Relaxed structures: Pnma GdScO3(110) on R-3 MnTiO3(01-12)

1 cell of GdScO3(110) on 2 of MnTiO3(01-12), with [001] along [01-1-1]; the film is strained by +4.6% and +2.0% in the plane and −1.7% along its normal. The learned potential PET-MAD placed the film on the substrate, for up to three pairs of terminations. DFT then relaxed up to 6 Å on each side of the interface, with the rest of the substrate held and the rest of the film rigid, and the same atoms of each slab alone.

The interface (16 Gd, 20 Mn, 108 O, 16 Sc and 20 Ti atoms), relaxed in r2SCAN+rVV10:
180
Lattice="0 5.5626 0 -10.2259 0 0 0 0 50.4" pbc="T T F"
O -5.859 4.11 7.163
O -0.746 4.11 7.163
O -6.738 1.232 7.255
O -1.625 1.232 7.255
Mn -7.541 3.129 7.57
Mn -2.428 3.129 7.57
Ti -5.331 0.194 7.67
Ti -0.218 0.194 7.67
O -9.157 1.783 8.117
O -4.044 1.783 8.117
O -8.636 4.75 8.253
O -3.523 4.75 8.253
Ti -7.802 0.683 8.968
Ti -2.689 0.683 8.968
Mn -10.174 3.321 8.989
Mn -5.061 3.321 8.989
O -5.992 5.508 9.375
O -0.879 5.508 9.375
O -6.957 2.635 9.462
O -1.844 2.635 9.462
O -8.395 0.795 10.732
O -3.282 0.795 10.732
O -9.357 3.552 10.852
O -4.244 3.552 10.852
Ti -7.665 2.758 11.153
Ti -2.552 2.758 11.153
Mn -5.117 5.547 11.189
Mn -0.004 5.547 11.189
O -6.67 4.17 11.84
O -1.557 4.17 11.84
O -6.112 1.631 11.956
O -0.999 1.631 11.956
Mn -7.67 0.214 12.71
Mn -2.557 0.214 12.71
Ti -5.113 3.06 12.669
Ti 0 3.06 12.669
O -8.546 2.257 12.955
O -3.433 2.257 12.955
O -9.546 4.977 13.128
O -4.433 4.977 13.128
O -5.793 3.175 14.422
O -0.68 3.175 14.422
O -6.793 0.332 14.594
O -1.679 0.332 14.594
Mn -7.67 2.375 14.84
Mn -2.557 2.375 14.84
Ti -5.113 5.092 14.88
Ti 0 5.092 14.88
O -9.227 0.958 15.593
O -4.114 0.958 15.593
O -8.668 3.981 15.71
O -3.556 3.981 15.71
Ti -7.67 5.41 16.422
Ti -2.557 5.41 16.422
Mn -5.113 2.564 16.463
Mn 0 2.564 16.463
O -5.99 4.606 16.708
O -0.877 4.606 16.708
O -6.989 1.764 16.881
O -1.876 1.764 16.881
O -8.35 5.525 18.175
O -3.237 5.525 18.175
O -9.349 2.682 18.347
O -4.236 2.682 18.347
Ti -7.67 1.879 18.633
Ti -2.557 1.879 18.633
Mn -5.113 4.725 18.593
Mn 0 4.725 18.593
O -6.669 3.301 19.325
O -1.569 3.317 19.303
O -6.116 0.763 19.45
O -0.991 0.78 19.429
Ti -10.21 2.193 20.116
Ti -5.115 2.188 20.159
Mn -7.648 4.904 20.189
Mn -2.581 4.915 20.159
O -3.437 1.395 20.45
O -8.554 1.389 20.475
O -4.429 4.119 20.645
O -9.545 4.164 20.552
O -0.755 2.405 21.809
O -5.779 2.308 21.878
O -1.706 5.164 22.016
O -6.784 4.999 22.074
Mn -2.617 1.626 22.34
Ti -0.037 4.312 22.268
Mn -7.564 1.431 22.376
Ti -5.097 4.162 22.401
O -8.636 3.094 22.951
O -4.21 0.145 23.236
O -3.542 3.207 23.196
O -9.312 0.046 23.259
Mn -10.159 1.902 23.657
Ti -7.6 4.39 23.836
Ti -2.6 4.739 23.793
O -0.851 3.792 24
O -5.985 3.58 24.158
O -1.871 1.013 24.398
Mn -5.245 1.651 24.389
O -7.037 0.628 24.471
O -9.977 1.911 25.647
O -8.241 4.065 25.61
O -2.567 4.355 25.579
Gd -0.127 5.276 25.609
Sc -1.71 2.471 26.052
Sc -6.964 5.503 26.424
O -5.263 1.163 26.525
O -8.711 0.39 27.332
Gd -3.645 5.225 27.308
O -1.556 0.826 27.413
Gd -8.724 2.649 27.403
O -0.483 3.686 27.388
O -3.31 3.017 27.606
O -6.058 4.269 27.768
Sc -5.163 2.434 28.35
Sc -0.065 5.314 28.595
O -4.055 0.859 29.158
O -7.039 1.786 29.179
Gd -1.968 2.404 29.312
O -8.798 4.198 29.562
O -10.073 1.456 29.714
O -1.615 4.619 29.85
Gd -6.646 5.151 29.858
O -4.603 3.63 30.108
Sc -8.565 2.502 30.741
Sc -3.452 5.281 30.742
O -2.29 1.416 31.328
O -5.316 0.429 31.634
Gd -0.194 5.402 31.605
O -7.041 3.592 31.812
O -8.328 0.78 31.945
O -10.011 3.239 32.14
Gd -4.944 2.601 32.157
O -2.843 4.174 32.439
Sc -1.688 2.504 33.024
Sc -6.801 5.282 33.026
O -0.528 0.835 33.612
O -3.592 1.769 33.912
Gd -8.662 2.397 33.892
O -5.273 4.223 34.105
O -6.564 1.409 34.238
O -8.287 4.574 34.419
Gd -3.181 5.166 34.446
O -1.09 3.589 34.724
Sc -5.037 2.502 35.308
Sc -10.15 5.281 35.309
O -8.988 1.416 35.895
O -1.788 0.429 36.201
Gd -6.892 5.402 36.172
O -3.513 3.592 36.379
O -4.801 0.78 36.512
Gd -1.416 2.601 36.724
O -6.484 3.239 36.708
O -9.541 4.174 37.007
Sc -8.386 2.504 37.591
Sc -3.273 5.282 37.593
O -7.183 0.84 38.172
Gd -5.186 2.333 38.405
O -0.052 1.812 38.455
O -1.726 4.213 38.515
O -3.066 1.453 38.788
Gd -9.859 5.184 38.98
O -4.775 4.47 39.099
O -7.909 3.645 39.232
Sc -1.532 2.623 39.763
Sc -6.672 5.155 39.962
O -5.393 1.304 40.446
O -8.486 0.42 40.718
Gd -3.337 0.095 40.814
O -0.087 3.735 40.833
O -1.292 0.936 40.959
Gd -8.39 2.574 41.212
O -2.988 3.505 41.198
O -6.485 3.786 41.617
Sc -4.786 2.67 41.766
Sc -10.16 5.539 42.16
O -3.602 1.386 42.645
O -9.715 1.806 42.849
Gd -1.519 2.657 42.825
O -1.072 4.603 43.39

The strained slab of Pnma GdScO3(110) alone (16 Gd, 48 O and 16 Sc atoms), relaxed in r2SCAN+rVV10:
80
Lattice="0 5.5626 0 -10.2259 0 0 0 0 32" pbc="T T F"
O -0.51 1.874 6.787
O -2.159 4.595 7.272
Gd -0.104 5.426 7.29
O -8.262 4.161 7.475
Sc -1.709 2.771 7.982
Sc -7.082 5.444 8.348
O -5.42 1.038 8.552
Gd -3.49 5.375 8.942
O -8.848 0.691 8.978
O -0.373 3.753 9.198
O -1.542 0.981 9.293
Gd -8.542 2.878 9.353
O -3.401 3.188 9.387
O -6.47 4.101 9.684
Sc -5.202 2.4 10.187
Sc -0.108 5.436 10.383
O -3.979 0.892 10.941
O -7.083 1.759 11.106
Gd -2.017 2.444 11.168
O -8.82 4.26 11.378
O -10.114 1.486 11.609
O -1.616 4.66 11.667
Gd -6.679 5.147 11.751
O -4.635 3.643 11.955
Sc -8.584 2.526 12.577
Sc -3.471 5.306 12.578
O -2.309 1.44 13.163
Gd -0.213 5.426 13.441
O -5.335 0.454 13.47
O -7.06 3.616 13.648
O -8.347 0.804 13.781
Gd -4.963 2.625 13.993
O -10.03 3.264 13.976
O -2.862 4.198 14.275
Sc -1.706 2.528 14.859
Sc -6.819 5.306 14.861
O -0.547 0.859 15.448
O -3.611 1.793 15.748
Gd -8.681 2.421 15.727
O -5.292 4.247 15.941
O -6.583 1.433 16.073
O -8.306 4.598 16.255
Gd -3.2 5.19 16.282
O -1.109 3.614 16.56
Sc -5.056 2.526 17.144
Sc -10.169 5.306 17.145
O -9.007 1.44 17.73
O -1.807 0.454 18.037
Gd -6.911 5.426 18.008
O -3.532 3.616 18.215
O -4.819 0.804 18.348
O -6.503 3.264 18.544
Gd -1.435 2.625 18.56
O -9.56 4.198 18.842
Sc -8.405 2.528 19.427
Sc -3.292 5.306 19.428
O -7.202 0.864 20.008
Gd -5.205 2.357 20.241
O -0.071 1.836 20.29
O -1.745 4.238 20.351
O -3.085 1.477 20.624
Gd -9.878 5.208 20.816
O -4.794 4.494 20.935
O -7.928 3.669 21.068
Sc -1.551 2.647 21.599
Sc -6.691 5.18 21.798
O -5.412 1.328 22.282
O -8.505 0.444 22.554
Gd -3.356 0.119 22.65
O -0.106 3.759 22.669
O -1.311 0.961 22.795
Gd -8.409 2.599 23.048
O -3.007 3.53 23.034
O -6.504 3.811 23.452
Sc -4.805 2.694 23.602
Sc -10.179 0 23.996
O -3.621 1.411 24.481
O -9.734 1.831 24.685
Gd -1.538 2.681 24.66
O -1.091 4.627 25.226

The interface (16 Gd, 20 Mn, 108 O, 16 Sc and 20 Ti atoms), relaxed in r2SCAN+rVV10:
180
Lattice="0 5.5626 0 -10.2259 0 0 0 0 50.4" pbc="T T F"
O -5.859 4.11 7.184
O -0.746 4.11 7.184
O -6.738 1.232 7.276
O -1.625 1.232 7.276
Mn -7.541 3.129 7.59
Mn -2.428 3.129 7.59
Ti -5.331 0.194 7.691
Ti -0.218 0.194 7.691
O -9.157 1.783 8.137
O -4.044 1.783 8.137
O -8.636 4.75 8.273
O -3.523 4.75 8.273
Ti -7.802 0.683 8.989
Ti -2.689 0.683 8.989
Mn -10.174 3.321 9.01
Mn -5.061 3.321 9.01
O -5.992 5.508 9.395
O -0.879 5.508 9.395
O -6.957 2.635 9.483
O -1.844 2.635 9.483
O -8.395 0.795 10.753
O -3.282 0.795 10.753
O -9.357 3.552 10.873
O -4.244 3.552 10.873
Ti -7.665 2.758 11.174
Ti -2.552 2.758 11.174
Mn -5.117 5.547 11.209
Mn -0.004 5.547 11.209
O -6.67 4.17 11.861
O -1.557 4.17 11.861
O -6.112 1.631 11.977
O -0.999 1.631 11.977
Mn -7.67 0.214 12.731
Mn -2.557 0.214 12.731
Ti -5.113 3.06 12.69
Ti 0 3.06 12.69
O -8.546 2.257 12.976
O -3.433 2.257 12.976
O -9.546 4.977 13.148
O -4.433 4.977 13.148
O -5.793 3.175 14.443
O -0.68 3.175 14.443
O -6.793 0.332 14.615
O -1.679 0.332 14.615
Mn -7.67 2.375 14.86
Mn -2.557 2.375 14.86
Ti -5.113 5.092 14.901
Ti 0 5.092 14.901
O -9.227 0.958 15.614
O -4.114 0.958 15.614
O -8.668 3.981 15.73
O -3.556 3.981 15.73
Ti -7.67 5.41 16.443
Ti -2.557 5.41 16.443
Mn -5.113 2.564 16.484
Mn 0 2.564 16.484
O -5.99 4.606 16.729
O -0.877 4.606 16.729
O -6.989 1.764 16.901
O -1.876 1.764 16.901
O -8.35 5.525 18.196
O -3.237 5.525 18.196
O -9.349 2.682 18.368
O -4.236 2.682 18.368
Mn -5.113 4.725 18.613
Mn 0 4.725 18.613
Ti -7.67 1.879 18.654
Ti -2.557 1.879 18.654
O -1.565 3.304 19.331
O -1.001 0.76 19.442
O -6.662 3.307 19.356
O -6.101 0.771 19.471
Ti -10.223 2.178 20.137
Ti -5.112 2.193 20.169
Mn -7.664 4.928 20.221
Mn -2.534 4.922 20.216
O -8.532 1.407 20.47
O -3.443 1.408 20.485
O -9.538 4.102 20.576
O -4.395 4.134 20.665
O -0.741 2.31 21.827
O -5.788 2.351 21.924
O -6.744 4.969 22.052
O -1.721 5.077 22.09
Ti -0.007 4.249 22.308
Mn -2.622 1.548 22.394
Mn -7.723 1.746 22.36
Ti -5.071 4.234 22.38
O -9.238 0.152 22.943
O -4.172 0.099 23.21
O -8.747 3.252 23.242
O -3.66 3.129 23.343
Mn -0.118 1.609 23.719
Ti -7.633 4.847 23.839
Mn -5.208 1.775 23.904
O -0.932 3.665 23.95
Ti -2.563 4.612 24.004
O -6.982 1 24.205
O -2.003 0.867 24.404
O -6.121 3.787 24.42
O -8.321 4.785 25.619
O -9.999 1.545 25.703
Gd -10.216 3.673 25.921
O -2.419 4.295 25.852
Sc -6.654 3.846 26.437
Sc -1.692 0.868 26.459
Gd -8.561 0.842 27.324
O -0.382 5.272 27.466
O -3.316 0.57 27.622
O -5.271 2.938 27.61
O -6.461 5.472 27.612
O -8.287 3.09 27.659
O -1.182 2.517 27.895
Gd -3.192 3.879 27.932
Sc -5.022 1.127 28.585
Sc -10.179 3.92 28.952
O -8.79 5.382 29.372
Gd -6.809 3.974 29.551
O -1.778 4.546 29.733
O -3.565 2.188 29.827
O -4.739 4.959 29.881
Gd -1.538 1.222 30.055
O -6.556 1.755 30.058
O -9.67 2.614 30.396
Sc -8.426 1.051 30.997
Sc -3.313 3.831 30.997
O -7.264 4.917 31.583
O -0.064 0.341 31.889
Gd -5.168 0.931 31.861
O -1.789 2.741 32.068
O -3.076 5.553 32.201
O -4.76 3.093 32.396
Gd -9.918 3.732 32.413
O -7.817 2.159 32.695
Sc -1.548 1.051 33.281
Sc -6.661 3.829 33.279
O -5.502 5.498 33.868
Gd -3.41 3.936 34.147
O -8.566 4.564 34.167
O -0.021 2.11 34.361
O -1.312 4.924 34.493
Gd -8.155 1.167 34.701
O -3.035 1.759 34.675
O -6.064 2.743 34.98
Sc -4.898 1.051 35.565
Sc -10.011 3.831 35.564
O -3.736 4.917 36.15
Gd -1.64 0.931 36.428
O -6.762 0.341 36.457
O -8.487 2.741 36.635
O -9.774 5.553 36.768
O -1.232 3.093 36.963
Gd -6.39 3.732 36.98
O -4.289 2.159 37.262
Sc -8.247 1.051 37.848
Sc -3.134 3.829 37.846
O -1.978 5.49 38.349
Gd -10.034 3.924 38.639
O -5.043 4.559 38.71
O -6.77 2.198 38.898
O -8.01 4.924 39.04
Gd -4.751 1.167 39.181
O -9.747 1.756 39.198
O -2.613 2.654 39.498
Sc -1.398 1.055 39.944
Sc -6.534 3.896 40.262
O -0.327 4.902 40.543
O -3.296 0.221 41.021
Gd -8.4 1.059 41.007
O -4.934 2.707 41.118
O -6.288 0.164 41.243
O -8.124 3.169 41.456
O -0.852 2.204 41.65
Gd -2.797 3.56 41.554
Sc -4.681 1.094 42.203
Sc -9.872 4.017 42.179
O -9.333 0.284 42.85
O -1.468 4.428 43.146
Gd -1.258 0.943 43.331
O -3.239 1.911 43.274

The strained slab of Pnma GdScO3(110) alone (16 Gd, 48 O and 16 Sc atoms), relaxed in r2SCAN+rVV10:
80
Lattice="0 5.5626 0 -10.2259 0 0 0 0 32" pbc="T T F"
Gd -0.102 3.765 7.027
O -8.319 4.756 7.098
O -10.137 1.657 7.197
O -2.271 3.08 7.525
Sc -1.716 1.268 8.197
Sc -6.903 3.927 8.179
O -0.528 5.017 8.752
Gd -8.797 0.83 8.855
O -3.454 0.444 8.954
O -5.333 2.979 9.168
O -8.329 3.085 9.334
O -6.648 5.524 9.28
Gd -3.183 3.859 9.418
O -1.006 2.159 9.819
Sc -5.058 1.148 10.14
Sc -10.178 3.864 10.446
O -8.989 5.47 10.927
Gd -6.842 3.977 11.201
O -1.805 4.541 11.243
O -3.583 2.199 11.353
O -4.784 5.007 11.489
O -6.557 1.778 11.665
Gd -1.53 1.181 11.765
O -9.576 2.733 12.031
Sc -8.442 1.087 12.573
Sc -3.329 3.866 12.572
O -7.28 4.952 13.159
Gd -5.184 0.966 13.437
O -0.08 0.376 13.465
O -1.805 2.776 13.644
O -3.092 0.026 13.777
O -4.776 3.129 13.972
Gd -9.934 3.767 13.989
O -7.833 2.194 14.271
Sc -1.565 1.086 14.857
Sc -6.677 3.864 14.855
O -5.518 5.534 15.444
Gd -3.426 3.971 15.723
O -8.582 4.599 15.743
O -0.037 2.145 15.937
O -1.328 4.959 16.069
Gd -8.171 1.202 16.277
O -3.051 1.794 16.251
O -6.08 2.779 16.556
Sc -4.914 1.087 17.141
Sc -10.027 3.866 17.14
O -3.752 4.952 17.726
O -6.778 0.376 18.033
Gd -1.656 0.966 18.004
O -8.503 2.776 18.211
O -9.79 0.026 18.344
O -1.248 3.129 18.539
Gd -6.406 3.767 18.556
O -4.305 2.194 18.838
Sc -8.263 1.086 19.424
Sc -3.15 3.864 19.422
O -1.994 5.526 19.925
Gd -10.05 3.96 20.215
O -5.059 4.594 20.286
O -6.786 2.234 20.474
O -8.026 4.959 20.616
Gd -4.767 1.202 20.758
O -9.763 1.792 20.774
O -2.629 2.689 21.074
Sc -1.414 1.091 21.52
Sc -6.55 3.931 21.838
O -0.343 4.938 22.119
O -3.312 0.257 22.597
Gd -8.416 1.094 22.583
O -4.95 2.743 22.694
O -6.304 0.199 22.819
O -8.14 3.205 23.032
Gd -2.813 3.595 23.13
O -0.868 2.24 23.226
Sc -4.697 1.129 23.779
Sc -9.888 4.052 23.755
O -9.349 0.32 24.426
O -1.484 4.464 24.722
Gd -1.274 0.978 24.907
O -3.255 1.947 24.85
